Relaxed structures from a DFT study of interstitial W inside the layer in free-standing monolayer WSSe (Janus 2H)

They can include metastable forms and reference structures, such as a clean host or a free molecule. Learned potentials proposed many of the starting structures, and made any amorphous part.

A slab (S36Se36W37, charge +2), relaxed in r2SCAN+rVV10:
109
Lattice="19.4011 0 0 -9.7005 16.8018 0 0 0 19" pbc="T T F"
Se 0.001 2.087 7.746
Se -6.275 12.958 7.747
Se 6.276 12.957 7.745
Se 6.474 1.87 7.849
Se 9.701 1.872 7.835
Se 12.928 1.87 7.848
Se -1.64 4.731 7.841
Se 1.642 4.731 7.842
Se 4.862 4.671 7.839
Se 8.089 4.664 7.835
Se 11.313 4.664 7.835
Se 14.54 4.671 7.839
Se -3.229 7.469 7.827
Se 0.001 7.482 7.827
Se 3.23 7.469 7.826
Se 6.47 7.455 7.838
Se 9.701 7.459 7.848
Se 12.933 7.455 7.839
Se -4.806 10.214 7.841
Se 4.808 10.215 7.841
Se -1.603 10.26 7.827
Se 1.604 10.26 7.826
Se -3.166 13.056 7.842
Se 0 13.063 7.827
Se 3.166 13.057 7.841
Se -1.607 15.876 7.839
Se 1.608 15.876 7.838
Se 3.24 1.881 7.876
Se 16.162 1.881 7.876
Se 8.075 10.255 7.876
Se 11.328 10.255 7.876
Se 9.701 13.042 7.946
Se -8.06 15.881 7.948
Se -4.834 15.866 7.876
Se 4.835 15.866 7.876
Se 8.062 15.882 7.946
W 9.701 0.009 9.541
W 8.092 2.804 9.541
W 11.31 2.804 9.54
W -3.252 5.631 9.542
W 0.001 5.641 9.54
W 3.254 5.631 9.542
W 6.476 5.596 9.541
W 9.701 5.591 9.54
W 12.926 5.595 9.541
W -4.833 8.369 9.542
W -1.612 8.403 9.532
W 1.613 8.403 9.532
W 4.834 8.369 9.542
W -3.198 11.18 9.54
W 0.001 11.196 9.532
W 3.199 11.181 9.54
W -1.58 14.003 9.543
W 1.581 14.003 9.542
W 3.296 0.035 9.598
W 6.491 0.001 9.553
W 12.911 0.001 9.552
W 16.107 0.035 9.598
W 0 0.554 9.609
W 4.864 2.82 9.553
W 14.539 2.82 9.552
W -1.622 2.895 9.564
W 1.623 2.895 9.565
W 8.074 8.38 9.552
W 11.329 8.379 9.552
W -6.387 11.148 9.564
W 6.389 11.148 9.564
W 9.701 11.131 9.598
W -7.603 13.723 9.609
W 7.603 13.723 9.607
W -4.765 13.959 9.565
W 4.766 13.959 9.564
W 9.701 14.934 9.645
S 3.257 1.915 11.095
S 6.485 1.877 11.077
S 9.701 1.873 11.075
S 12.917 1.877 11.076
S 16.145 1.915 11.094
S 4.865 4.683 11.079
S 8.09 4.664 11.075
S 11.312 4.664 11.074
S 14.538 4.683 11.079
S -1.639 4.754 11.085
S 1.64 4.754 11.086
S 6.461 7.448 11.079
S 9.701 7.447 11.076
S 12.942 7.447 11.079
S -3.222 7.474 11.078
S 0.001 7.49 11.073
S 3.223 7.474 11.078
S -4.786 10.204 11.086
S 4.788 10.204 11.085
S 8.055 10.223 11.094
S 11.348 10.223 11.094
S -1.597 10.256 11.073
S 1.598 10.256 11.073
S -3.146 13.044 11.086
S 3.148 13.044 11.085
S 9.702 13.014 11.147
S 0.001 13.055 11.078
S -8.037 15.895 11.146
S -4.796 15.864 11.095
S -1.595 15.871 11.08
S 1.597 15.872 11.079
S 4.798 15.864 11.094
S 8.039 15.896 11.146
S 0 2.16 11.255
S -6.212 12.921 11.255
S 6.214 12.921 11.255

A slab (S36Se36W37, charge +2, net moment 2 μB), relaxed in r2SCAN+rVV10:
109
Lattice="19.4011 0 0 -9.7005 16.8018 0 0 0 19" pbc="T T F"
Se -1.628 4.878 7.808
Se 1.63 4.878 7.809
Se -1.615 10.288 7.836
Se 1.617 10.288 7.836
Se -3.187 13.025 7.844
Se 3.19 13.025 7.845
Se 0.001 13.065 7.834
Se -4.663 15.777 7.778
Se 4.665 15.777 7.778
Se -1.57 15.866 7.849
Se 1.573 15.866 7.849
Se 6.448 1.874 7.886
Se 9.702 1.884 7.862
Se 12.955 1.874 7.886
Se 0.001 2.084 7.913
Se 4.843 4.655 7.892
Se 8.083 4.67 7.872
Se 11.32 4.67 7.872
Se 14.56 4.656 7.892
Se -3.266 7.527 7.862
Se 3.268 7.526 7.862
Se 6.481 7.465 7.864
Se 9.702 7.465 7.868
Se 12.922 7.465 7.864
Se 0.001 7.58 7.851
Se -4.858 10.268 7.855
Se 4.861 10.268 7.855
Se 8.096 10.267 7.877
Se 11.308 10.267 7.877
Se -6.42 13.035 7.872
Se 6.423 13.035 7.873
Se 9.702 13.095 7.933
Se -7.958 15.792 7.92
Se 7.961 15.793 7.92
Se 3.142 1.81 8.002
Se 16.26 1.811 8.001
W 0.001 11.213 9.544
W -1.591 13.988 9.549
W 1.593 13.988 9.549
W 9.702 0.007 9.561
W 1.329 0.715 9.649
W 18.072 0.716 9.648
W 4.845 2.798 9.603
W 8.084 2.801 9.57
W 11.319 2.801 9.571
W 14.558 2.798 9.603
W -1.591 3.239 9.621
W 1.593 3.238 9.621
W 6.467 5.605 9.574
W 9.702 5.602 9.569
W 12.936 5.605 9.574
W -3.247 5.684 9.582
W 3.25 5.683 9.583
W 0.001 5.762 9.581
W 4.875 8.425 9.566
W 8.088 8.396 9.571
W 11.315 8.396 9.571
W 14.528 8.425 9.566
W -1.627 8.461 9.558
W 1.63 8.461 9.558
W -6.454 11.184 9.574
W -3.216 11.185 9.554
W 3.219 11.185 9.554
W 6.457 11.184 9.574
W 9.702 11.196 9.59
W -7.988 13.918 9.623
W 7.991 13.919 9.623
W -4.759 13.954 9.569
W 4.762 13.954 9.57
W -6.086 16.528 9.606
W 6.088 16.528 9.606
W -3.164 16.775 9.571
W 3.166 16.775 9.571
S 3.147 1.82 11.083
S 16.256 1.821 11.083
S 6.476 1.865 11.106
S 9.702 1.874 11.099
S 12.927 1.866 11.107
S 4.855 4.678 11.11
S 8.087 4.67 11.1
S 11.316 4.67 11.1
S 14.548 4.679 11.11
S -3.258 7.546 11.103
S 3.261 7.546 11.103
S 6.477 7.47 11.104
S 9.702 7.463 11.103
S 12.927 7.47 11.104
S 0.001 7.604 11.11
S -4.839 10.269 11.101
S -1.606 10.296 11.095
S 1.609 10.296 11.095
S 4.842 10.269 11.101
S 8.082 10.254 11.109
S 11.321 10.254 11.109
S -6.379 13.009 11.13
S -3.167 13.019 11.1
S 3.17 13.019 11.1
S 6.382 13.009 11.13
S 0.001 13.06 11.09
S 9.702 13.07 11.12
S -1.56 15.85 11.098
S 1.563 15.85 11.098
S 0 2.137 11.211
S -1.627 4.939 11.218
S 1.629 4.939 11.218
S -4.609 15.748 11.221
S 4.611 15.748 11.222
S -7.867 15.773 11.184
S 7.87 15.774 11.185

A slab (S36Se36W37), relaxed in r2SCAN+rVV10:
109
Lattice="19.4011 0 0 -9.7005 16.8018 0 0 0 19" pbc="T T F"
Se 0.001 2.214 7.646
Se -7.784 15.697 7.646
Se 7.788 15.698 7.647
Se 3.239 1.871 7.91
Se 6.476 1.873 7.893
Se 9.702 1.872 7.896
Se 12.927 1.873 7.893
Se 16.164 1.871 7.91
Se -1.644 4.731 7.898
Se 1.647 4.731 7.898
Se 4.86 4.673 7.893
Se 8.088 4.67 7.896
Se 11.316 4.671 7.896
Se 14.544 4.673 7.893
Se -3.237 7.486 7.891
Se 0.001 7.494 7.886
Se 3.24 7.486 7.891
Se 6.471 7.467 7.896
Se 9.702 7.466 7.896
Se 12.932 7.467 7.896
Se -4.837 10.257 7.891
Se -1.611 10.272 7.89
Se 1.614 10.272 7.89
Se 4.84 10.257 7.891
Se 8.085 10.26 7.893
Se 11.319 10.26 7.893
Se -6.426 13.014 7.898
Se 6.43 13.014 7.898
Se -3.211 13.057 7.886
Se 0.002 13.065 7.89
Se 3.214 13.058 7.886
Se 9.702 13.064 7.91
Se -4.781 15.864 7.898
Se -1.598 15.866 7.891
Se 1.601 15.866 7.891
Se 4.784 15.864 7.898
W 0.003 0.002 8.542
W 6.502 0.003 9.594
W 9.702 0.002 9.594
W 12.902 0.003 9.594
W 4.861 2.807 9.591
W 8.088 2.805 9.595
W 11.316 2.805 9.595
W 14.543 2.807 9.591
W -1.599 2.856 9.585
W 1.601 2.856 9.584
W -3.25 5.631 9.594
W 0.001 5.643 9.587
W 3.253 5.631 9.594
W 6.472 5.603 9.595
W 9.702 5.602 9.596
W 12.931 5.603 9.595
W -4.849 8.402 9.594
W -1.615 8.414 9.592
W 1.617 8.414 9.592
W 4.852 8.402 9.594
W 8.086 8.398 9.595
W 11.317 8.399 9.595
W -6.449 11.173 9.594
W -3.222 11.198 9.592
W 0.002 11.203 9.592
W 3.225 11.198 9.592
W 6.452 11.173 9.594
W 9.702 11.192 9.591
W -8.028 13.99 9.585
W -4.813 13.983 9.587
W -1.606 13.997 9.592
W 1.609 13.997 9.592
W 4.817 13.983 9.588
W 8.031 13.991 9.585
W -6.428 16.762 9.584
W 6.431 16.763 9.585
W 0.003 0.002 10.798
S 3.229 1.865 11.08
S 6.473 1.872 11.124
S 9.702 1.871 11.125
S 12.931 1.872 11.124
S 16.174 1.866 11.08
S -1.636 4.723 11.111
S 1.639 4.723 11.111
S 4.857 4.671 11.124
S 8.087 4.67 11.126
S 11.317 4.67 11.126
S 14.547 4.671 11.124
S -3.234 7.486 11.127
S 0.001 7.491 11.128
S 3.237 7.486 11.127
S 6.47 7.468 11.125
S 9.702 7.467 11.126
S 12.934 7.468 11.125
S -4.835 10.259 11.127
S -1.611 10.272 11.126
S 1.614 10.272 11.126
S 4.839 10.259 11.127
S 8.086 10.264 11.124
S 11.318 10.264 11.124
S -6.429 13.025 11.111
S 6.432 13.025 11.111
S -3.213 13.059 11.128
S 0.002 13.065 11.126
S 3.216 13.059 11.128
S 9.702 13.076 11.08
S -4.792 15.861 11.111
S -1.6 15.864 11.127
S 1.603 15.864 11.127
S 4.795 15.861 11.111
S 0.001 2.228 11.354
S -7.771 15.69 11.354
S 7.775 15.691 11.353

A slab (S36Se36W37, charge +1, net moment 1 μB), relaxed in r2SCAN+rVV10:
109
Lattice="19.4011 0 0 -9.7005 16.8018 0 0 0 19" pbc="T T F"
Se -7.798 15.69 7.629
Se 7.799 15.691 7.628
Se 0 2.201 7.657
Se 3.25 1.87 7.889
Se 6.478 1.874 7.875
Se 9.701 1.872 7.877
Se 12.923 1.874 7.875
Se 16.151 1.871 7.889
Se -1.647 4.723 7.889
Se 1.647 4.722 7.889
Se 4.862 4.677 7.878
Se 8.088 4.672 7.879
Se 11.313 4.672 7.879
Se 14.54 4.677 7.877
Se -3.239 7.483 7.879
Se 0 7.488 7.875
Se 3.24 7.483 7.879
Se 6.472 7.468 7.882
Se 9.701 7.467 7.884
Se 12.93 7.468 7.882
Se -4.84 10.255 7.882
Se -1.613 10.269 7.877
Se 1.614 10.269 7.877
Se 4.841 10.255 7.882
Se 8.087 10.26 7.882
Se 11.315 10.26 7.882
Se -6.425 13.01 7.882
Se 6.426 13.01 7.882
Se -3.214 13.058 7.874
Se 0 13.063 7.876
Se 3.215 13.058 7.873
Se 9.701 13.07 7.925
Se -4.791 15.865 7.89
Se -1.6 15.865 7.872
Se 1.601 15.865 7.872
Se 4.792 15.865 7.889
W 9.701 16.797 8.541
W 6.503 0.003 9.578
W 9.701 0.002 9.576
W 12.899 0.003 9.577
W -1.627 2.837 9.573
W 1.626 2.837 9.573
W 4.864 2.809 9.576
W 8.089 2.806 9.578
W 11.313 2.806 9.578
W 14.538 2.809 9.576
W 0 5.635 9.577
W 3.254 5.627 9.583
W 6.475 5.603 9.581
W 9.701 5.601 9.581
W 12.927 5.603 9.581
W 16.148 5.627 9.583
W -1.616 8.409 9.58
W 1.617 8.409 9.58
W 4.853 8.398 9.583
W 8.084 8.399 9.584
W 11.317 8.399 9.584
W 14.549 8.398 9.583
W -3.222 11.197 9.58
W 0 11.201 9.579
W 3.223 11.197 9.58
W 6.459 11.175 9.585
W 9.701 11.184 9.587
W 12.944 11.175 9.586
W -7.999 13.995 9.585
W -4.822 13.98 9.577
W -1.608 13.999 9.577
W 1.609 13.999 9.577
W 4.823 13.98 9.577
W 8.001 13.996 9.585
W -6.442 16.775 9.576
W 6.444 16.776 9.575
W 9.701 16.761 10.825
S 3.246 1.867 11.079
S 6.476 1.873 11.108
S 9.701 1.87 11.108
S 12.925 1.873 11.108
S 16.155 1.868 11.079
S -1.638 4.711 11.099
S 1.638 4.71 11.099
S 4.861 4.671 11.112
S 8.088 4.668 11.112
S 11.314 4.668 11.112
S 14.54 4.672 11.112
S -3.236 7.481 11.116
S 0 7.486 11.116
S 3.237 7.481 11.116
S 6.47 7.465 11.115
S 9.701 7.464 11.114
S 12.931 7.465 11.115
S -4.837 10.258 11.114
S -1.611 10.27 11.114
S 1.613 10.27 11.114
S 4.838 10.258 11.114
S 8.086 10.259 11.12
S 11.316 10.259 11.12
S -6.421 13.018 11.114
S 6.422 13.019 11.114
S -3.214 13.061 11.115
S 0.001 13.066 11.111
S 3.215 13.061 11.115
S 9.701 13.082 11.069
S -4.795 15.867 11.095
S -1.6 15.865 11.112
S 1.601 15.865 11.112
S 4.797 15.868 11.095
S 0 2.192 11.313
S -7.76 15.68 11.372
S 7.761 15.68 11.372

A slab (S36Se36W37, charge +1, net moment 1 μB), relaxed in HSE06:
109
Lattice="19.3317 0 0 -9.6658 16.7417 0 0 0 19" pbc="T T F"
Se 0 2.188 7.645
Se -7.775 15.635 7.626
Se 7.776 15.635 7.626
Se 3.238 1.862 7.882
Se 6.455 1.866 7.866
Se 9.666 1.864 7.867
Se 12.877 1.866 7.866
Se 16.094 1.862 7.882
Se -1.64 4.698 7.883
Se 1.64 4.698 7.883
Se 4.844 4.659 7.869
Se 8.059 4.655 7.87
Se 11.273 4.655 7.87
Se 14.488 4.659 7.869
Se 6.448 7.442 7.875
Se 9.666 7.441 7.877
Se 12.884 7.442 7.875
Se -3.227 7.454 7.871
Se 0 7.457 7.867
Se 3.227 7.454 7.871
Se -4.824 10.219 7.875
Se -1.608 10.23 7.869
Se 1.608 10.23 7.869
Se 4.825 10.219 7.875
Se 8.059 10.225 7.877
Se 11.273 10.225 7.877
Se -6.407 12.967 7.879
Se -3.205 13.01 7.866
Se 0 13.015 7.867
Se 3.205 13.01 7.866
Se 6.408 12.967 7.879
Se 9.666 13.026 7.924
Se -4.781 15.808 7.884
Se -1.596 15.807 7.863
Se 1.597 15.807 7.863
Se 4.781 15.808 7.885
W -9.666 16.739 8.57
W 6.477 0.002 9.565
W 9.666 0.001 9.562
W 12.855 0.002 9.565
W -1.618 2.818 9.562
W 1.618 2.818 9.562
W 4.846 2.798 9.563
W 8.059 2.795 9.564
W 11.273 2.795 9.564
W 14.486 2.798 9.563
W 0 5.611 9.566
W 3.242 5.603 9.571
W 6.451 5.582 9.568
W 9.666 5.581 9.568
W 12.881 5.582 9.568
W 16.09 5.604 9.571
W -1.61 8.377 9.568
W 1.611 8.377 9.568
W 4.835 8.368 9.571
W 8.055 8.369 9.573
W 11.277 8.369 9.573
W 14.498 8.368 9.571
W 6.436 11.136 9.576
W 9.666 11.145 9.579
W 12.897 11.136 9.576
W -3.211 11.157 9.568
W 0 11.159 9.566
W 3.212 11.157 9.568
W -4.806 13.929 9.567
W -1.603 13.948 9.564
W 1.604 13.948 9.564
W 4.806 13.929 9.567
W -7.973 13.951 9.58
W 7.973 13.952 9.58
W -6.424 16.718 9.568
W 6.425 16.719 9.567
W 9.666 16.693 10.849
S 3.236 1.862 11.065
S 6.454 1.865 11.092
S 9.666 1.862 11.091
S 12.878 1.865 11.092
S 16.096 1.862 11.065
S -1.631 4.688 11.083
S 1.631 4.688 11.083
S 4.844 4.654 11.096
S 8.059 4.65 11.095
S 11.273 4.65 11.095
S 14.488 4.654 11.096
S 6.447 7.438 11.099
S 9.666 7.436 11.098
S 12.885 7.438 11.099
S -3.224 7.452 11.1
S 0 7.455 11.101
S 3.224 7.452 11.1
S -4.82 10.22 11.099
S -1.606 10.231 11.098
S 1.606 10.231 11.098
S 4.82 10.22 11.099
S 8.056 10.221 11.107
S 11.276 10.221 11.107
S -6.397 12.973 11.101
S -3.202 13.013 11.1
S 0 13.018 11.093
S 3.202 13.013 11.1
S 6.398 12.973 11.101
S 9.666 13.035 11.058
S -4.78 15.81 11.08
S -1.595 15.808 11.094
S 1.596 15.808 11.094
S 4.781 15.811 11.08
S 0 2.19 11.312
S -7.718 15.617 11.374
S 7.719 15.617 11.374

A slab (S36Se36W37), relaxed in HSE06:
109
Lattice="19.3317 0 0 -9.6658 16.7417 0 0 0 19" pbc="T T F"
Se 0 2.207 7.648
Se -7.754 15.637 7.647
Se 7.756 15.639 7.648
Se 3.227 1.863 7.912
Se 6.452 1.865 7.894
Se 9.666 1.863 7.897
Se 12.88 1.865 7.894
Se 16.105 1.864 7.911
Se -1.639 4.71 7.9
Se 1.639 4.71 7.9
Se 4.841 4.655 7.894
Se 8.058 4.652 7.898
Se 11.274 4.652 7.898
Se 14.491 4.656 7.894
Se 6.447 7.439 7.897
Se 9.666 7.437 7.898
Se 12.885 7.439 7.897
Se -3.226 7.457 7.892
Se 0 7.465 7.887
Se 3.227 7.457 7.892
Se -4.821 10.219 7.892
Se -1.606 10.233 7.892
Se 1.608 10.233 7.892
Se 4.822 10.219 7.892
Se 8.055 10.221 7.894
Se 11.278 10.221 7.894
Se -6.406 12.967 7.9
Se -3.201 13.009 7.887
Se 0.001 13.017 7.892
Se 3.202 13.009 7.887
Se 6.407 12.968 7.899
Se 9.666 13.015 7.911
Se -4.767 15.806 7.899
Se -1.594 15.808 7.892
Se 1.595 15.808 7.892
Se 4.768 15.807 7.9
W 0.002 0.001 8.56
W 6.477 0.001 9.591
W 9.666 0 9.591
W 12.855 0.001 9.591
W -1.594 2.841 9.581
W 1.594 2.841 9.582
W 4.843 2.796 9.587
W 8.058 2.793 9.592
W 11.274 2.793 9.592
W 14.49 2.796 9.587
W -3.239 5.609 9.591
W 0 5.621 9.584
W 3.24 5.609 9.591
W 6.448 5.581 9.592
W 9.666 5.58 9.593
W 12.884 5.582 9.592
W -4.832 8.371 9.591
W -1.61 8.382 9.589
W 1.611 8.382 9.589
W 4.833 8.371 9.591
W 8.056 8.367 9.591
W 11.276 8.367 9.592
W -6.428 11.132 9.591
W 6.429 11.132 9.591
W -3.212 11.156 9.589
W 0.001 11.161 9.589
W 3.213 11.157 9.589
W 9.666 11.15 9.587
W -8.002 13.94 9.581
W -4.797 13.931 9.584
W -1.602 13.945 9.589
W 1.603 13.946 9.588
W 4.799 13.931 9.584
W 8.003 13.941 9.581
W -6.408 16.701 9.581
W 6.409 16.703 9.581
W 0.002 0 10.805
S 3.218 1.857 11.072
S 6.449 1.864 11.118
S 9.666 1.862 11.118
S 12.883 1.864 11.117
S 16.114 1.858 11.072
S -1.63 4.703 11.104
S 1.631 4.703 11.104
S 4.839 4.652 11.118
S 8.057 4.652 11.119
S 11.275 4.652 11.119
S 14.493 4.653 11.118
S 6.446 7.44 11.118
S 9.666 7.438 11.119
S 12.886 7.44 11.118
S -3.223 7.457 11.12
S 0.001 7.462 11.121
S 3.224 7.457 11.12
S -4.819 10.221 11.12
S -1.606 10.234 11.119
S 1.607 10.234 11.119
S 4.82 10.222 11.12
S 8.056 10.225 11.117
S 11.276 10.225 11.117
S -6.408 12.978 11.103
S -3.203 13.011 11.121
S 0.001 13.017 11.119
S 3.204 13.011 11.121
S 6.409 12.979 11.103
S 9.666 13.026 11.072
S -4.777 15.802 11.103
S -1.596 15.805 11.12
S 1.597 15.805 11.12
S 4.779 15.803 11.103
S 0 2.23 11.353
S -7.734 15.626 11.353
S 7.736 15.628 11.352

A slab (S36Se36W37, charge +2, net moment 2 μB), relaxed in HSE06:
109
Lattice="19.3317 0 0 -9.6658 16.7417 0 0 0 19" pbc="T T F"
Se 0.002 2.171 7.617
Se -7.783 15.655 7.617
Se 7.784 15.652 7.617
Se 3.232 1.863 7.902
Se 6.454 1.864 7.871
Se 9.667 1.862 7.871
Se 12.878 1.864 7.87
Se 16.101 1.863 7.9
Se -1.635 4.688 7.887
Se 1.637 4.689 7.887
Se 4.844 4.654 7.871
Se 8.059 4.651 7.871
Se 11.274 4.651 7.871
Se 14.49 4.654 7.87
Se -3.225 7.45 7.872
Se 3.227 7.45 7.872
Se 6.447 7.437 7.871
Se 9.667 7.435 7.871
Se 12.886 7.437 7.871
Se 0.001 7.452 7.87
Se -4.825 10.22 7.872
Se -1.608 10.23 7.871
Se 1.609 10.231 7.871
Se 4.826 10.22 7.872
Se 8.055 10.218 7.871
Se 11.277 10.218 7.87
Se -6.421 12.978 7.887
Se -3.21 13.013 7.87
Se 0.001 13.017 7.871
Se 3.211 13.013 7.87
Se 6.421 12.977 7.887
Se 9.666 13.009 7.901
Se -4.785 15.811 7.887
Se -1.599 15.808 7.872
Se 1.6 15.808 7.872
Se 4.786 15.811 7.887
W 9.665 16.739 8.573
W 6.469 0.006 9.573
W 9.667 0.002 9.57
W 12.864 0.006 9.573
W -1.593 2.815 9.577
W 1.595 2.817 9.578
W 4.851 2.798 9.571
W 8.06 2.792 9.569
W 11.273 2.792 9.569
W 14.482 2.798 9.57
W 0.001 5.601 9.571
W 3.242 5.596 9.573
W 6.451 5.581 9.569
W 9.667 5.579 9.568
W 12.883 5.58 9.568
W 16.092 5.596 9.573
W -1.61 8.375 9.569
W 1.612 8.375 9.569
W 4.837 8.367 9.57
W 8.057 8.363 9.569
W 11.276 8.363 9.568
W 14.496 8.367 9.569
W 6.439 11.134 9.573
W 9.666 11.14 9.571
W 12.894 11.135 9.573
W -3.216 11.156 9.569
W 0.001 11.159 9.569
W 3.217 11.156 9.57
W -4.813 13.939 9.571
W -1.605 13.947 9.569
W 1.606 13.947 9.57
W 4.814 13.938 9.571
W 8.023 13.949 9.577
W -8.022 13.951 9.577
W -6.427 16.711 9.578
W 6.429 16.712 9.577
W 0.002 -0.002 10.896
S 3.232 1.864 11.072
S 6.456 1.867 11.102
S 9.667 1.863 11.098
S 12.878 1.867 11.102
S 16.1 1.864 11.072
S -1.633 4.687 11.094
S 1.634 4.689 11.095
S 4.847 4.654 11.102
S 8.06 4.651 11.098
S 11.273 4.651 11.097
S 14.487 4.654 11.102
S 6.449 7.437 11.098
S 9.667 7.434 11.097
S 12.885 7.437 11.098
S -3.226 7.45 11.1
S 0.001 7.452 11.103
S 3.227 7.45 11.1
S -4.825 10.22 11.099
S -1.608 10.23 11.099
S 1.609 10.23 11.099
S 4.826 10.219 11.1
S 8.058 10.215 11.102
S 11.276 10.215 11.102
S -6.421 12.98 11.094
S -3.21 13.013 11.103
S 0.001 13.017 11.099
S 3.211 13.013 11.103
S 6.421 12.98 11.095
S 9.666 13.008 11.072
S -4.786 15.809 11.095
S -1.598 15.808 11.1
S 1.6 15.808 11.1
S 4.788 15.81 11.094
S 0.001 2.221 11.382
S -7.74 15.628 11.383
S 7.742 15.628 11.38

A slab (S36Se36W37, charge -1, net moment 1 μB), relaxed in r2SCAN+rVV10:
109
Lattice="19.4011 0 0 -9.7005 16.8018 0 0 0 19" pbc="T T F"
Se 10.037 12.826 7.407
Se -6.224 12.977 7.514
Se -3.118 13.038 7.606
Se -8.127 15.885 7.65
Se -4.815 15.897 7.602
Se 7.962 16.043 7.59
Se -0.017 1.944 7.683
Se 3.237 1.907 7.674
Se 6.486 1.923 7.698
Se 9.708 1.915 7.744
Se 1.624 4.681 7.736
Se -3.212 7.414 7.722
Se 0.021 7.44 7.727
Se -4.771 10.181 7.652
Se -1.565 10.217 7.67
Se 11.386 10.162 7.707
Se 0.052 13.053 7.672
Se -1.581 15.9 7.659
Se 1.628 15.89 7.742
Se 12.923 1.879 7.796
Se 16.122 1.874 7.795
Se 14.539 4.646 7.786
Se -1.63 4.653 7.757
Se 4.877 4.72 7.754
Se 8.086 4.734 7.794
Se 11.296 4.702 7.797
Se 12.938 7.425 7.763
Se 3.255 7.476 7.778
Se 9.645 7.533 7.848
Se 1.645 10.254 7.756
Se 3.29 13.06 7.833
Se 6.499 7.548 7.867
Se 4.844 10.304 7.861
Se 4.811 15.823 7.856
Se 8.006 10.4 7.992
Se 6.681 13.164 8.323
W 9.015 14.339 9.013
W -7.786 13.859 9.209
W 3.254 -0.001 9.31
W 6.476 0.009 9.342
W -6.344 11.17 9.331
W -3.177 11.178 9.337
W -4.734 13.984 9.279
W -1.581 14.004 9.339
W 9.685 0.019 9.41
W -0.073 0.135 9.373
W 1.611 2.799 9.411
W 4.85 2.812 9.402
W 8.079 2.825 9.441
W -0.002 5.589 9.439
W -4.805 8.372 9.414
W -1.602 8.378 9.408
W -0.011 11.19 9.396
W 1.572 14.001 9.429
W 12.89 0.017 9.497
W 16.083 0.017 9.499
W -1.609 2.798 9.46
W 11.299 2.825 9.477
W 14.543 2.805 9.503
W 3.228 5.592 9.452
W 6.464 5.629 9.504
W 9.696 5.638 9.512
W 12.943 5.594 9.487
W 16.172 5.589 9.46
W 1.597 8.38 9.451
W 4.806 8.396 9.538
W 11.363 8.389 9.481
W 3.167 11.171 9.537
W 9.925 11.239 9.467
W 8.085 8.481 9.591
W 4.71 14.031 9.664
W 6.208 11.13 9.778
W 7.916 12.99 10.701
S -6.254 13.04 10.849
S -3.177 13.061 10.85
S -8.059 15.818 10.753
S -4.839 15.848 10.831
S 3.24 1.817 10.896
S 6.451 1.843 10.919
S -4.767 10.266 10.896
S -1.621 10.26 10.915
S -0.053 13.063 10.92
S 8.062 15.701 10.928
S -1.645 15.861 10.89
S 0.018 1.881 11
S 9.67 1.865 10.972
S 12.896 1.89 11.021
S 16.179 1.872 11.028
S 1.612 4.64 10.963
S 4.834 4.64 10.982
S -1.608 4.664 10.987
S 8.074 4.665 11.014
S 11.315 4.682 11.023
S 14.565 4.675 11.019
S -0.019 7.449 10.969
S 3.173 7.415 11.01
S -3.205 7.468 10.964
S 12.995 7.47 10.992
S 1.513 10.236 10.994
S 11.499 10.258 10.967
S 10.218 13.019 11.032
S 1.542 15.871 10.975
S 6.453 7.481 11.069
S 9.733 7.511 11.056
S 8.164 10.5 11.147
S 3.017 13.064 11.06
S 4.776 15.947 11.081
S 4.611 10.126 11.183
S 5.796 12.897 11.593

A slab (S36Se36W37, charge -1, net moment 1 μB), relaxed in r2SCAN+rVV10:
109
Lattice="19.4011 0 0 -9.7005 16.8018 0 0 0 19" pbc="T T F"
Se -1.636 4.896 7.807
Se 1.638 4.896 7.809
Se -1.613 10.298 7.831
Se 1.616 10.298 7.831
Se -3.189 13.026 7.841
Se 3.191 13.026 7.84
Se 0.001 13.069 7.829
Se -4.672 15.77 7.781
Se 4.674 15.77 7.779
Se 6.438 1.87 7.89
Se 9.701 1.88 7.869
Se 12.964 1.87 7.888
Se 0.003 2.134 7.927
Se 4.832 4.652 7.901
Se 8.077 4.662 7.883
Se 11.325 4.662 7.882
Se 14.571 4.652 7.899
Se -3.263 7.543 7.857
Se 3.265 7.543 7.858
Se 6.477 7.459 7.871
Se 9.701 7.456 7.875
Se 12.926 7.459 7.87
Se 0.001 7.586 7.858
Se -4.859 10.274 7.852
Se 4.862 10.274 7.852
Se 8.09 10.256 7.878
Se 11.314 10.255 7.878
Se -6.434 13.044 7.873
Se 6.436 13.044 7.873
Se 9.702 13.052 7.911
Se -7.997 15.791 7.94
Se 8 15.791 7.937
Se -1.576 15.865 7.852
Se 1.578 15.865 7.851
Se 3.138 1.798 8.006
Se 16.264 1.799 8.003
W -3.214 11.188 9.549
W 0.001 11.22 9.54
W 3.217 11.188 9.549
W -1.589 13.982 9.545
W 1.592 13.982 9.545
W 9.702 -0.001 9.561
W 18.109 0.742 9.647
W 4.833 2.786 9.607
W 8.081 2.793 9.575
W 11.323 2.793 9.575
W 14.57 2.786 9.605
W -1.616 3.254 9.623
W 1.618 3.254 9.626
W 6.46 5.602 9.578
W 9.701 5.594 9.575
W 12.943 5.602 9.577
W -3.234 5.717 9.583
W 3.235 5.718 9.585
W 0.001 5.769 9.583
W -4.868 8.433 9.564
W 4.87 8.433 9.565
W 8.085 8.388 9.573
W 11.318 8.388 9.573
W -1.629 8.48 9.554
W 1.632 8.481 9.555
W -6.443 11.188 9.57
W 6.445 11.188 9.569
W 9.702 11.18 9.586
W 8.043 13.898 9.609
W 11.361 13.896 9.61
W -4.749 13.953 9.565
W 4.751 13.953 9.564
W -6.118 16.514 9.603
W 6.12 16.514 9.6
W -3.172 16.76 9.572
W 3.175 16.761 9.571
W 1.293 0.741 9.65
S 3.151 1.805 11.081
S 16.251 1.805 11.078
S 6.467 1.852 11.107
S 9.702 1.865 11.1
S 12.936 1.853 11.106
S 4.837 4.681 11.107
S 8.081 4.662 11.102
S 11.323 4.662 11.101
S 14.565 4.681 11.106
S 6.47 7.469 11.103
S 9.702 7.458 11.104
S 12.934 7.469 11.102
S -3.253 7.569 11.106
S 0.001 7.618 11.1
S 3.255 7.57 11.107
S 8.072 10.25 11.102
S 11.332 10.25 11.102
S -4.837 10.277 11.099
S -1.604 10.308 11.094
S 1.606 10.309 11.094
S 4.84 10.278 11.099
S -6.39 13.018 11.117
S -3.166 13.018 11.096
S 3.169 13.019 11.095
S 6.393 13.02 11.116
S 9.701 13.026 11.124
S 0.002 13.061 11.088
S -7.91 15.761 11.15
S -1.565 15.841 11.096
S 1.568 15.842 11.095
S 7.913 15.763 11.149
S 0 2.188 11.2
S -1.631 4.965 11.22
S 1.632 4.966 11.221
S -4.618 15.734 11.213
S 4.622 15.735 11.211
